Relaxed crystal structures

La7ScNb24O72 (P1), relaxed in r2SCAN:
{"group": "P1", "cell": {"a": 11.043, "b": 11.133, "c": 14.713, "alpha": 78.86, "beta": 112.45, "gamma": 119.43}, "sites": [["Sc", "1a", 0.2858, 0.702, 0.2995], ["La", "1a", 0.2504, 0.3326, 0.669], ["La", "1a", 0.4966, 0.1698, 0.8303], ["La", "1a", 0.5101, 0.8412, 0.1646], ["La", "1a", 0.7485, 0.6704, 0.3333], ["La", "1a", 0.7537, 0.3324, 0.6681], ["La", "1a", -0.0049, 0.1652, 0.8308], ["La", "1a", -0.0054, 0.8336, 0.1705], ["Nb", "1a", 0.3861, 0.8448, 0.915], ["Nb", "1a", 0.1265, 0.1638, 0.0814], ["Nb", "1a", 0.1444, 0.5206, 0.7563], ["Nb", "1a", 0.3645, 0.4878, 0.2422], ["Nb", "1a", 0.12, 0.665, 0.0682], ["Nb", "1a", 0.3858, 0.3374, 0.9242], ["Nb", "1a", 0.6227, 0.3396, 0.4103], ["Nb", "1a", 0.373, 0.6685, 0.5775], ["Nb", "1a", 0.3925, 0.0229, 0.2519], ["Nb", "1a", 0.6146, 0.9876, 0.7396], ["Nb", "1a", 0.3671, 0.1694, 0.5688], ["Nb", "1a", 0.6325, 0.8391, 0.4257], ["Nb", "1a", 0.8768, 0.8336, 0.9101], ["Nb", "1a", 0.6455, 0.1817, 0.088], ["Nb", "1a", 0.6339, 0.5163, 0.7492], ["Nb", "1a", 0.8813, 0.5004, 0.2511], ["Nb", "1a", 0.6235, 0.6651, 0.0722], ["Nb", "1a", 0.8842, 0.339, 0.9213], ["Nb", "1a", 0.1301, 0.3526, 0.4102], ["Nb", "1a", 0.8818, 0.6686, 0.5841], ["Nb", "1a", 0.8955, 0.0224, 0.258], ["Nb", "1a", 0.1164, 0.9875, 0.7412], ["Nb", "1a", 0.8726, 0.1716, 0.5718], ["Nb", "1a", 0.1375, 0.8344, 0.4245], ["O", "1a", -0.0127, 0.0018, 0], ["O", "1a", -0.0279, 0.4972, 0.0019], ["O", "1a", 0.2709, 0.6712, 0.8356], ["O", "1a", 0.2532, 0.3225, 0.1745], ["O", "1a", 0.2795, 0.8251, 0.1752], ["O", "1a", 0.2697, 0.1756, 0.8247], ["O", "1a", 0.2324, 0.2321, 0.9907], ["O", "1a", 0.2351, 0.7475, -0.009], ["O", "1a", 0.4966, 0.7556, 0.0172], ["O", "1a", 1.0056, 0.2551, 0.9995], ["O", "1a", 0.2404, 0.4632, 0.3278], ["O", "1a", 0.2435, 0.558, 0.6675], ["O", "1a", 0.9947, 0.5791, 0.6689], ["O", "1a", 0.5049, 0.4425, 0.3488], ["O", "1a", 0.2227, 0.3864, 0.8232], ["O", "1a", 0.2502, 0.5883, 0.1599], ["O", "1a", 0.5129, 0.5931, 0.1816], ["O", "1a", 0.9974, 0.4201, 0.8335], ["O", "1a", 0.2571, 0.4824, 0.516], ["O", "1a", 0.2683, -0.0045, 0.4995], ["O", "1a", 0.4749, 0.1694, 0.3362], ["O", "1a", 0.4815, 0.8298, 0.6614], ["O", "1a", 0.4702, 0.3214, 0.6736], ["O", "1a", 0.4746, 0.69, 0.3128], ["O", "1a", 0.4596, 0.7386, 0.4774], ["O", "1a", 0.5244, 0.264, 0.5189], ["O", "1a", 0.7465, 0.2505, 0.4959], ["O", "1a", 0.2157, 0.7157, 0.4991], ["O", "1a", 0.518, 0.9413, 0.8431], ["O", "1a", 0.5068, 0.0914, 0.1715], ["O", "1a", 0.2222, 0.0499, 0.1668], ["O", "1a", 0.7576, 0.9216, 0.828], ["O", "1a", 0.4941, 0.9186, 0.3334], ["O", "1a", 0.5147, 0.1057, 0.6838], ["O", "1a", 0.7418, 0.0865, 0.6645], ["O", "1a", 0.2271, 0.8655, 0.3245], ["O", "1a", 0.4856, -0.0062, 0.0051], ["O", "1a", 0.481, 0.4972, 0.0007], ["O", "1a", 0.7716, 0.6657, 0.8374], ["O", "1a", 0.7743, 0.3404, 0.1648], ["O", "1a", 0.7553, 0.8172, 0.1778], ["O", "1a", 0.7738, 0.1767, 0.8265], ["O", "1a", 0.727, 0.2283, 0.9859], ["O", "1a", 0.7461, 0.7564, -0.0017], ["O", "1a", 0.0011, 0.7618, 0.0245], ["O", "1a", 0.5031, 0.2489, 0.9972], ["O", "1a", 0.7252, 0.4248, 0.3202], ["O", "1a", 0.7356, 0.5537, 0.661], ["O", "1a", 0.5, 0.5859, 0.6696], ["O", "1a", -0.0092, 0.4231, 0.3554], ["O", "1a", 0.7233, 0.3863, 0.8199], ["O", "1a", 0.7589, 0.5883, 0.1583], ["O", "1a", 0.0451, 0.6119, 0.202], ["O", "1a", 0.4957, 0.4176, 0.8326], ["O", "1a", 0.7612, 0.4996, 0.4991], ["O", "1a", 0.7526, -0.0105, 0.5093], ["O", "1a", -0.0005, 0.1809, 0.3309], ["O", "1a", 0.9725, 0.8273, 0.6667], ["O", "1a", 0.9743, 0.3207, 0.6726], ["O", "1a", -0.0371, 0.6715, 0.3274], ["O", "1a", 0.9854, 0.7579, 0.4946], ["O", "1a", 0.0181, 0.2496, 0.515], ["O", "1a", 0.248, 0.2486, 0.4908], ["O", "1a", 0.7216, 0.7236, 0.4863], ["O", "1a", 0.0168, 0.9377, 0.8448], ["O", "1a", 0.9921, 0.0712, 0.1663], ["O", "1a", 0.7314, 0.0628, 0.1656], ["O", "1a", 0.2592, 0.9261, 0.8259], ["O", "1a", 1.0016, 0.9181, 0.3321], ["O", "1a", 0.0123, 0.1038, 0.6843], ["O", "1a", 0.2365, 0.0829, 0.659], ["O", "1a", 0.7363, 0.8997, 0.3284]]}

La7ErNb24O72 (P1), relaxed in r2SCAN:
{"group": "P1", "cell": {"a": 11.01, "b": 11.16, "c": 14.636, "alpha": 79.08, "beta": 111.81, "gamma": 119.77}, "sites": [["Er", "1a", 0.2476, 0.6853, 0.312], ["La", "1a", 0.2556, 0.3359, 0.6655], ["La", "1a", 0.4975, 0.1696, 0.8289], ["La", "1a", 0.5018, 0.8383, 0.1632], ["La", "1a", 0.7552, 0.6709, 0.3299], ["La", "1a", 0.753, 0.3343, 0.6651], ["La", "1a", -0.0038, 0.1699, 0.8288], ["La", "1a", -0.0014, 0.8381, 0.1636], ["Nb", "1a", 0.376, 0.8402, 0.9127], ["Nb", "1a", 0.1317, 0.1756, 0.0876], ["Nb", "1a", 0.137, 0.5192, 0.7532], ["Nb", "1a", 0.3633, 0.4928, 0.2475], ["Nb", "1a", 0.1171, 0.6641, 0.0704], ["Nb", "1a", 0.3798, 0.3356, 0.9258], ["Nb", "1a", 0.6267, 0.3396, 0.413], ["Nb", "1a", 0.3727, 0.6691, 0.5804], ["Nb", "1a", 0.3853, 0.0187, 0.2533], ["Nb", "1a", 0.6144, 0.986, 0.7391], ["Nb", "1a", 0.3665, 0.1632, 0.571], ["Nb", "1a", 0.6265, 0.8376, 0.4263], ["Nb", "1a", 0.8741, 0.841, 0.9128], ["Nb", "1a", 0.635, 0.1743, 0.0862], ["Nb", "1a", 0.6351, 0.5186, 0.7561], ["Nb", "1a", 0.8688, 0.4908, 0.2465], ["Nb", "1a", 0.6199, 0.6654, 0.0732], ["Nb", "1a", 0.8803, 0.3362, 0.9219], ["Nb", "1a", 0.1337, 0.3459, 0.4115], ["Nb", "1a", 0.8716, 0.6698, 0.5857], ["Nb", "1a", 0.8871, 0.0193, 0.258], ["Nb", "1a", 0.1187, 0.99, 0.7434], ["Nb", "1a", 0.8718, 0.1682, 0.5702], ["Nb", "1a", 0.1303, 0.8338, 0.4246], ["O", "1a", -0.0194, -0.0115, 0.0053], ["O", "1a", -0.0243, 0.4916, 0.0029], ["O", "1a", 0.2749, 0.6685, 0.8332], ["O", "1a", 0.2729, 0.3341, 0.1615], ["O", "1a", 0.2795, 0.8164, 0.1758], ["O", "1a", 0.2734, 0.1712, 0.8233], ["O", "1a", 0.2232, 0.222, 0.9826], ["O", "1a", 0.2623, 0.7271, 0.0101], ["O", "1a", 0.5199, 0.7663, 0.0098], ["O", "1a", 1.0007, 0.2441, 0.9988], ["O", "1a", 0.2581, 0.3815, 0.3388], ["O", "1a", 0.2313, 0.5527, 0.6553], ["O", "1a", 0.9934, 0.5753, 0.6738], ["O", "1a", 0.5335, 0.4454, 0.3342], ["O", "1a", 0.2338, 0.3885, 0.8197], ["O", "1a", 0.2265, 0.5592, 0.178], ["O", "1a", 0.5142, 0.6145, 0.1807], ["O", "1a", 1.0081, 0.4148, 0.8387], ["O", "1a", 0.2772, 0.4888, 0.5066], ["O", "1a", 0.2764, -0.0085, 0.5001], ["O", "1a", 0.4799, 0.165, 0.3366], ["O", "1a", 0.464, 0.8251, 0.6635], ["O", "1a", 0.4709, 0.3139, 0.6751], ["O", "1a", 0.4576, 0.6636, 0.3308], ["O", "1a", 0.5234, 0.7515, 0.5179], ["O", "1a", 0.5136, 0.2697, 0.5104], ["O", "1a", 0.7333, 0.2325, 0.5095], ["O", "1a", 0.246, 0.723, 0.4694], ["O", "1a", 0.5047, 0.9452, 0.8368], ["O", "1a", 0.5161, 0.0768, 0.1785], ["O", "1a", 0.235, 0.0572, 0.1583], ["O", "1a", 0.738, 0.9065, 0.8364], ["O", "1a", 0.4907, 0.9058, 0.3432], ["O", "1a", 0.5279, 0.1099, 0.6765], ["O", "1a", 0.7517, 0.0603, 0.6698], ["O", "1a", 0.2232, 0.8801, 0.3123], ["O", "1a", 0.4843, -0.0112, 0.0066], ["O", "1a", 0.4765, 0.4895, 0.0056], ["O", "1a", 0.7759, 0.6676, 0.8352], ["O", "1a", 0.7812, 0.3301, 0.1661], ["O", "1a", 0.7737, 0.8145, 0.1753], ["O", "1a", 0.774, 0.1731, 0.8225], ["O", "1a", 0.7249, 0.2231, 0.9834], ["O", "1a", 0.7592, 0.7276, 0.0082], ["O", "1a", 0.0211, 0.769, 0.0096], ["O", "1a", 0.5025, 0.2442, 1.0021], ["O", "1a", 0.7621, 0.3997, 0.3384], ["O", "1a", 0.7329, 0.5526, 0.6578], ["O", "1a", 0.4942, 0.5762, 0.6778], ["O", "1a", 0.0558, 0.4643, 0.3342], ["O", "1a", 0.7321, 0.3872, 0.8193], ["O", "1a", 0.7373, 0.561, 0.1727], ["O", "1a", 0.023, 0.6222, 0.1803], ["O", "1a", 0.508, 0.4115, 0.84], ["O", "1a", 0.7669, 0.493, 0.5013], ["O", "1a", 0.7742, -0.0008, 0.4961], ["O", "1a", -0.0239, 0.168, 0.3372], ["O", "1a", 0.973, 0.8265, 0.6662], ["O", "1a", 0.9719, 0.3146, 0.6764], ["O", "1a", -0.0272, 0.6686, 0.3267], ["O", "1a", 1.0074, 0.7455, 0.5043], ["O", "1a", 0.0159, 0.2757, 0.5096], ["O", "1a", 0.2285, 0.2258, 0.5094], ["O", "1a", 0.7418, 0.7278, 0.4818], ["O", "1a", 0.0032, 0.9458, 0.8356], ["O", "1a", 1.013, 0.0797, 0.177], ["O", "1a", 0.7362, 0.0552, 0.1598], ["O", "1a", 0.2403, 0.9074, 0.8392], ["O", "1a", 1.002, 0.9133, 0.3392], ["O", "1a", 0.0278, 0.1104, 0.6747], ["O", "1a", 0.2545, 0.0595, 0.6718], ["O", "1a", 0.7236, 0.8825, 0.3173]]}

La7Nb24VO72 (P1), relaxed in r2SCAN:
{"group": "P1", "cell": {"a": 11.025, "b": 11.174, "c": 14.672, "alpha": 78.64, "beta": 112.21, "gamma": 119.62}, "sites": [["V", "1a", 0.2821, 0.6829, 0.2747], ["La", "1a", 0.2543, 0.3373, 0.6708], ["La", "1a", 0.4974, 0.1718, 0.8334], ["La", "1a", 0.5138, 0.8421, 0.1658], ["La", "1a", 0.7558, 0.6752, 0.3376], ["La", "1a", 0.7553, 0.3333, 0.6678], ["La", "1a", -0.0014, 0.1692, 0.8311], ["La", "1a", 0.0018, 0.8381, 0.1692], ["Nb", "1a", 0.3939, 0.8424, 0.9181], ["Nb", "1a", 0.1222, 0.166, 0.0846], ["Nb", "1a", 0.1405, 0.519, 0.7582], ["Nb", "1a", 0.3725, 0.4841, 0.2465], ["Nb", "1a", 0.1179, 0.6702, 0.0623], ["Nb", "1a", 0.3848, 0.3366, 0.9296], ["Nb", "1a", 0.6368, 0.3399, 0.415], ["Nb", "1a", 0.3712, 0.6736, 0.5859], ["Nb", "1a", 0.3863, 0.0181, 0.255], ["Nb", "1a", 0.6144, 0.9945, 0.7382], ["Nb", "1a", 0.3688, 0.1756, 0.5694], ["Nb", "1a", 0.6211, 0.8312, 0.4288], ["Nb", "1a", 0.8752, 0.84, 0.9094], ["Nb", "1a", 0.6423, 0.1801, 0.0928], ["Nb", "1a", 0.6346, 0.5191, 0.7523], ["Nb", "1a", 0.8877, 0.5032, 0.2537], ["Nb", "1a", 0.6304, 0.6641, 0.075], ["Nb", "1a", 0.8801, 0.3379, 0.9239], ["Nb", "1a", 0.1363, 0.3604, 0.4119], ["Nb", "1a", 0.883, 0.6722, 0.5883], ["Nb", "1a", 0.8931, 0.0241, 0.2632], ["Nb", "1a", 0.1246, 0.9898, 0.7457], ["Nb", "1a", 0.8763, 0.1635, 0.573], ["Nb", "1a", 0.1394, 0.8428, 0.4254], ["O", "1a", -0.0148, -0.0119, 0.0063], ["O", "1a", -0.0182, 0.4865, 0.0106], ["O", "1a", 0.2684, 0.6757, 0.8283], ["O", "1a", 0.2442, 0.3295, 0.1642], ["O", "1a", 0.2573, 0.8228, 0.1674], ["O", "1a", 0.2581, 0.1743, 0.8202], ["O", "1a", 0.2209, 0.229, 0.9849], ["O", "1a", 0.219, 0.7473, -0.0227], ["O", "1a", 0.4859, 0.7445, 0.0181], ["O", "1a", 0.9876, 0.235, 0.9958], ["O", "1a", 0.2308, 0.4668, 0.3171], ["O", "1a", 0.2276, 0.555, 0.6585], ["O", "1a", 0.9825, 0.5673, 0.6695], ["O", "1a", 0.486, 0.4175, 0.3464], ["O", "1a", 0.2343, 0.3966, 0.823], ["O", "1a", 0.274, 0.6126, 0.1591], ["O", "1a", 0.5222, 0.589, 0.1878], ["O", "1a", 1.005, 0.4176, 0.8398], ["O", "1a", 0.2639, 0.4922, 0.5107], ["O", "1a", 0.2639, -0.0034, 0.5039], ["O", "1a", 0.4925, 0.1619, 0.3406], ["O", "1a", 0.4713, 0.8233, 0.6733], ["O", "1a", 0.4716, 0.3194, 0.6738], ["O", "1a", 0.4801, 0.6751, 0.324], ["O", "1a", 0.5111, 0.7506, 0.5157], ["O", "1a", 0.5275, 0.258, 0.5201], ["O", "1a", 0.7637, 0.2666, 0.4986], ["O", "1a", 0.2388, 0.7327, 0.4878], ["O", "1a", 0.5283, 0.9434, 0.8503], ["O", "1a", 0.516, 0.0738, 0.1807], ["O", "1a", 0.2403, 0.0657, 0.1607], ["O", "1a", 0.7647, 0.9312, 0.8234], ["O", "1a", 0.4512, 0.8741, 0.3295], ["O", "1a", 0.5033, 0.0992, 0.6859], ["O", "1a", 0.7214, 0.0818, 0.6504], ["O", "1a", 0.2185, 0.9027, 0.3187], ["O", "1a", 0.4818, -0.0143, 0.0082], ["O", "1a", 0.4797, 0.4879, 0.0084], ["O", "1a", 0.7697, 0.6689, 0.8339], ["O", "1a", 0.7677, 0.3389, 0.1652], ["O", "1a", 0.7548, 0.8154, 0.1721], ["O", "1a", 0.7707, 0.1782, 0.8189], ["O", "1a", 0.7203, 0.2283, 0.9838], ["O", "1a", 0.7268, 0.7507, -0.0146], ["O", "1a", -0.0161, 0.7454, 0.0214], ["O", "1a", 0.4908, 0.2353, 1.0007], ["O", "1a", 0.724, 0.4334, 0.3164], ["O", "1a", 0.729, 0.5555, 0.6578], ["O", "1a", 0.4865, 0.5724, 0.6788], ["O", "1a", -0.0164, 0.4158, 0.3562], ["O", "1a", 0.7311, 0.3904, 0.8208], ["O", "1a", 0.7702, 0.5937, 0.1505], ["O", "1a", 0.0538, 0.6029, 0.2058], ["O", "1a", 0.5012, 0.4065, 0.8395], ["O", "1a", 0.7513, 0.504, 0.4931], ["O", "1a", 0.7456, 0.0069, 0.4859], ["O", "1a", -0.0004, 0.181, 0.3336], ["O", "1a", 0.9788, 0.8243, 0.6706], ["O", "1a", 0.9736, 0.3125, 0.6782], ["O", "1a", -0.0323, 0.674, 0.3244], ["O", "1a", 0.9943, 0.7475, 0.5004], ["O", "1a", 0.0287, 0.255, 0.5197], ["O", "1a", 0.2561, 0.2583, 0.4854], ["O", "1a", 0.7402, 0.7407, 0.4856], ["O", "1a", 0.0204, 0.936, 0.8467], ["O", "1a", 1.0052, 0.0675, 0.1746], ["O", "1a", 0.7415, 0.0677, 0.1591], ["O", "1a", 0.2689, 0.9343, 0.8217], ["O", "1a", 0.9854, 0.909, 0.3392], ["O", "1a", -0.0097, 0.0877, 0.6799], ["O", "1a", 0.2255, 0.0906, 0.6527], ["O", "1a", 0.7263, 0.9017, 0.3185]]}

La7PtNb24O72 (P1), relaxed in r2SCAN:
{"group": "P1", "cell": {"a": 11.088, "b": 11.12, "c": 14.751, "alpha": 79.1, "beta": 112.39, "gamma": 119.58}, "sites": [["Pt", "1a", 0.2497, 0.729, 0.2721], ["La", "1a", 0.2444, 0.3342, 0.6671], ["La", "1a", 0.5024, 0.1695, 0.8291], ["La", "1a", 0.5084, 0.8398, 0.1636], ["La", "1a", 0.7544, 0.6706, 0.3323], ["La", "1a", 0.7484, 0.3324, 0.6681], ["La", "1a", 0.0025, 0.1714, 0.8266], ["La", "1a", 0.0001, 0.8404, 0.1618], ["Nb", "1a", 0.389, 0.8393, 0.9165], ["Nb", "1a", 0.1164, 0.1786, 0.0872], ["Nb", "1a", 0.1429, 0.5199, 0.754], ["Nb", "1a", 0.3783, 0.4934, 0.2506], ["Nb", "1a", 0.1127, 0.6637, 0.0628], ["Nb", "1a", 0.3751, 0.3291, 0.9295], ["Nb", "1a", 0.6332, 0.3336, 0.4178], ["Nb", "1a", 0.3746, 0.6661, 0.5767], ["Nb", "1a", 0.386, 0.0303, 0.2465], ["Nb", "1a", 0.6114, 0.9849, 0.7377], ["Nb", "1a", 0.37, 0.1667, 0.5715], ["Nb", "1a", 0.627, 0.8303, 0.425], ["Nb", "1a", 0.8764, 0.8446, 0.9125], ["Nb", "1a", 0.6432, 0.1854, 0.0874], ["Nb", "1a", 0.6271, 0.5162, 0.755], ["Nb", "1a", 0.8829, 0.4941, 0.2597], ["Nb", "1a", 0.6253, 0.6631, 0.0757], ["Nb", "1a", 0.8762, 0.3392, 0.9172], ["Nb", "1a", 0.1372, 0.346, 0.4122], ["Nb", "1a", 0.8767, 0.6645, 0.5906], ["Nb", "1a", 0.8866, 0.0166, 0.2598], ["Nb", "1a", 0.123, 0.9874, 0.748], ["Nb", "1a", 0.8738, 0.1587, 0.5722], ["Nb", "1a", 0.13, 0.8303, 0.4293], ["O", "1a", 0.0115, -0.0136, 0.0102], ["O", "1a", 0.0074, 0.4806, 0.015], ["O", "1a", 0.2369, 0.6785, 0.8263], ["O", "1a", 0.2195, 0.3422, 0.158], ["O", "1a", 0.233, 0.8567, 0.1436], ["O", "1a", 0.2276, 0.1788, 0.8201], ["O", "1a", 0.2379, 0.2411, 0.9969], ["O", "1a", 0.2449, 0.7462, -0.0017], ["O", "1a", 0.4857, 0.7389, 0.0043], ["O", "1a", 0.9798, 0.2233, 0.9793], ["O", "1a", 0.2538, 0.4382, 0.3366], ["O", "1a", 0.2539, 0.5721, 0.6725], ["O", "1a", 0.9759, 0.5548, 0.6565], ["O", "1a", 0.4868, 0.4066, 0.3302], ["O", "1a", 0.2446, 0.415, 0.8371], ["O", "1a", 0.2741, 0.6268, 0.1849], ["O", "1a", 0.4943, 0.5787, 0.1672], ["O", "1a", 0.9821, 0.3983, 0.8238], ["O", "1a", 0.2274, 0.4938, 0.505], ["O", "1a", 0.2395, 0.0118, 0.4833], ["O", "1a", 0.5054, 0.155, 0.3487], ["O", "1a", 0.5148, 0.8182, 0.673], ["O", "1a", 0.5201, 0.3132, 0.681], ["O", "1a", 0.5274, 0.6721, 0.3279], ["O", "1a", 0.4817, 0.7344, 0.4902], ["O", "1a", 0.5167, 0.2569, 0.5121], ["O", "1a", 0.7662, 0.2737, 0.5134], ["O", "1a", 0.2539, 0.7585, 0.5133], ["O", "1a", 0.5108, 0.9296, 0.8389], ["O", "1a", 0.5058, 0.0886, 0.1706], ["O", "1a", 0.2449, 0.0917, 0.1798], ["O", "1a", 0.7751, 0.9497, 0.8399], ["O", "1a", 0.4626, 0.8796, 0.3124], ["O", "1a", 0.4812, 0.0642, 0.665], ["O", "1a", 0.7548, 0.1032, 0.6742], ["O", "1a", 0.2262, 0.8752, 0.3209], ["O", "1a", 0.4981, -0.0146, 0.0114], ["O", "1a", 0.5109, 0.4922, 0.0034], ["O", "1a", 0.7306, 0.6756, 0.827], ["O", "1a", 0.752, 0.3541, 0.1521], ["O", "1a", 0.7217, 0.8224, 0.1723], ["O", "1a", 0.7263, 0.1834, 0.8165], ["O", "1a", 0.7318, 0.2346, 0.9889], ["O", "1a", 0.7565, 0.7647, 0.0073], ["O", "1a", -0.0284, 0.7254, 0.0011], ["O", "1a", 0.4856, 0.2285, 0.9838], ["O", "1a", 0.7318, 0.4222, 0.3228], ["O", "1a", 0.7451, 0.5693, 0.6645], ["O", "1a", 0.4747, 0.5508, 0.6564], ["O", "1a", -0.0208, 0.3935, 0.334], ["O", "1a", 0.7546, 0.4255, 0.8386], ["O", "1a", 0.7721, 0.6143, 0.1764], ["O", "1a", 0.0327, 0.6126, 0.1905], ["O", "1a", 0.4816, 0.3946, 0.8208], ["O", "1a", 0.7405, 0.511, 0.4869], ["O", "1a", 0.7209, 0.0032, 0.4892], ["O", "1a", 0.0224, 0.1651, 0.3413], ["O", "1a", 1.0107, 0.8243, 0.6723], ["O", "1a", 1.013, 0.3173, 0.6773], ["O", "1a", -0.0143, 0.6537, 0.3435], ["O", "1a", 0.9848, 0.7542, 0.4907], ["O", "1a", 0.0079, 0.2394, 0.5083], ["O", "1a", 0.2669, 0.273, 0.5152], ["O", "1a", 0.7528, 0.7576, 0.5008], ["O", "1a", 0.0049, 0.9247, 0.8369], ["O", "1a", 0.982, 0.0645, 0.1584], ["O", "1a", 0.7459, 0.0848, 0.1711], ["O", "1a", 0.275, 0.9481, 0.8373], ["O", "1a", 0.9783, 0.8921, 0.3148], ["O", "1a", -0.0162, 0.0709, 0.6683], ["O", "1a", 0.2558, 0.1047, 0.6725], ["O", "1a", 0.745, 0.9173, 0.3306]]}

La7ScNb24O72 (P1), no spin, relaxed in r2SCAN:
{"group": "P1", "cell": {"a": 10.986, "b": 11.145, "c": 14.628, "alpha": 79.17, "beta": 111.75, "gamma": 119.76}, "sites": [["Sc", "1a", 0.2442, 0.6921, 0.3016], ["La", "1a", 0.2558, 0.3363, 0.6654], ["La", "1a", 0.4976, 0.1687, 0.8287], ["La", "1a", 0.5029, 0.8391, 0.1624], ["La", "1a", 0.7559, 0.6709, 0.3301], ["La", "1a", 0.7522, 0.3338, 0.6646], ["La", "1a", -0.0039, 0.1696, 0.828], ["La", "1a", -0.0027, 0.8379, 0.1633], ["Nb", "1a", 0.3758, 0.8397, 0.9126], ["Nb", "1a", 0.1333, 0.1769, 0.0875], ["Nb", "1a", 0.138, 0.5205, 0.7513], ["Nb", "1a", 0.3598, 0.4936, 0.2479], ["Nb", "1a", 0.1133, 0.6608, 0.0691], ["Nb", "1a", 0.3803, 0.3357, 0.9254], ["Nb", "1a", 0.6231, 0.3395, 0.4134], ["Nb", "1a", 0.3734, 0.6677, 0.5763], ["Nb", "1a", 0.3855, 0.0191, 0.2532], ["Nb", "1a", 0.6108, 0.9825, 0.7369], ["Nb", "1a", 0.3637, 0.1608, 0.571], ["Nb", "1a", 0.6252, 0.8397, 0.4257], ["Nb", "1a", 0.8735, 0.8411, 0.913], ["Nb", "1a", 0.6369, 0.1756, 0.086], ["Nb", "1a", 0.6359, 0.5189, 0.7565], ["Nb", "1a", 0.8705, 0.4904, 0.2488], ["Nb", "1a", 0.6193, 0.6639, 0.0738], ["Nb", "1a", 0.8805, 0.335, 0.9197], ["Nb", "1a", 0.1339, 0.3476, 0.4103], ["Nb", "1a", 0.87, 0.6695, 0.5846], ["Nb", "1a", 0.8887, 0.0197, 0.2587], ["Nb", "1a", 0.1176, 0.9891, 0.7434], ["Nb", "1a", 0.8717, 0.1691, 0.5695], ["Nb", "1a", 0.1314, 0.8312, 0.4245], ["O", "1a", -0.0218, -0.0111, 0.0049], ["O", "1a", -0.0289, 0.4933, 0.0002], ["O", "1a", 0.2759, 0.6688, 0.8333], ["O", "1a", 0.2741, 0.3342, 0.1625], ["O", "1a", 0.2834, 0.8142, 0.1792], ["O", "1a", 0.2738, 0.1709, 0.8234], ["O", "1a", 0.2219, 0.2211, 0.9824], ["O", "1a", 0.261, 0.7286, 0.0101], ["O", "1a", 0.5178, 0.764, 0.0107], ["O", "1a", 1.0016, 0.2459, 1.0008], ["O", "1a", 0.2575, 0.376, 0.3392], ["O", "1a", 0.2313, 0.5539, 0.6542], ["O", "1a", 0.993, 0.5756, 0.6747], ["O", "1a", 0.5335, 0.4483, 0.3367], ["O", "1a", 0.2346, 0.3888, 0.8197], ["O", "1a", 0.2201, 0.5542, 0.1748], ["O", "1a", 0.5137, 0.6145, 0.1835], ["O", "1a", 1.0098, 0.4151, 0.8395], ["O", "1a", 0.2806, 0.4862, 0.5093], ["O", "1a", 0.2783, -0.0094, 0.4991], ["O", "1a", 0.477, 0.1668, 0.3354], ["O", "1a", 0.4611, 0.8245, 0.6613], ["O", "1a", 0.4697, 0.3131, 0.675], ["O", "1a", 0.4416, 0.6644, 0.3297], ["O", "1a", 0.5321, 0.7526, 0.5234], ["O", "1a", 0.5139, 0.2697, 0.511], ["O", "1a", 0.7326, 0.232, 0.5082], ["O", "1a", 0.2488, 0.7216, 0.4648], ["O", "1a", 0.5052, 0.9444, 0.8367], ["O", "1a", 0.5154, 0.0762, 0.1789], ["O", "1a", 0.2333, 0.0555, 0.158], ["O", "1a", 0.737, 0.9054, 0.8348], ["O", "1a", 0.4935, 0.9114, 0.3471], ["O", "1a", 0.5283, 0.1097, 0.6771], ["O", "1a", 0.7517, 0.0615, 0.6695], ["O", "1a", 0.2214, 0.8752, 0.3102], ["O", "1a", 0.4858, -0.0107, 0.0066], ["O", "1a", 0.4749, 0.4878, 0.0075], ["O", "1a", 0.7783, 0.6675, 0.8362], ["O", "1a", 0.7844, 0.3309, 0.1673], ["O", "1a", 0.7721, 0.8147, 0.1754], ["O", "1a", 0.7751, 0.1734, 0.8238], ["O", "1a", 0.7248, 0.224, 0.9836], ["O", "1a", 0.7561, 0.7271, 0.0071], ["O", "1a", 0.0212, 0.7706, 0.0117], ["O", "1a", 0.5021, 0.2439, 1.0038], ["O", "1a", 0.761, 0.3994, 0.3378], ["O", "1a", 0.7317, 0.5526, 0.6571], ["O", "1a", 0.4945, 0.5759, 0.6802], ["O", "1a", 0.0648, 0.4724, 0.3342], ["O", "1a", 0.7313, 0.3864, 0.8182], ["O", "1a", 0.741, 0.5627, 0.1724], ["O", "1a", 0.0287, 0.6263, 0.1826], ["O", "1a", 0.5098, 0.4112, 0.8419], ["O", "1a", 0.7685, 0.4927, 0.5018], ["O", "1a", 0.7762, -0.0006, 0.4962], ["O", "1a", -0.0248, 0.1692, 0.3376], ["O", "1a", 0.9716, 0.8267, 0.6655], ["O", "1a", 0.9726, 0.3157, 0.676], ["O", "1a", -0.0285, 0.6675, 0.328], ["O", "1a", 1.0102, 0.7455, 0.5054], ["O", "1a", 0.0161, 0.2774, 0.5087], ["O", "1a", 0.2269, 0.2236, 0.5087], ["O", "1a", 0.7399, 0.7256, 0.4805], ["O", "1a", 0.0039, 0.9459, 0.836], ["O", "1a", 1.0132, 0.0802, 0.178], ["O", "1a", 0.737, 0.0556, 0.1612], ["O", "1a", 0.2403, 0.9072, 0.8389], ["O", "1a", 1.0029, 0.9129, 0.3396], ["O", "1a", 0.0281, 0.1106, 0.6746], ["O", "1a", 0.2541, 0.0577, 0.6713], ["O", "1a", 0.7208, 0.8804, 0.3179]]}
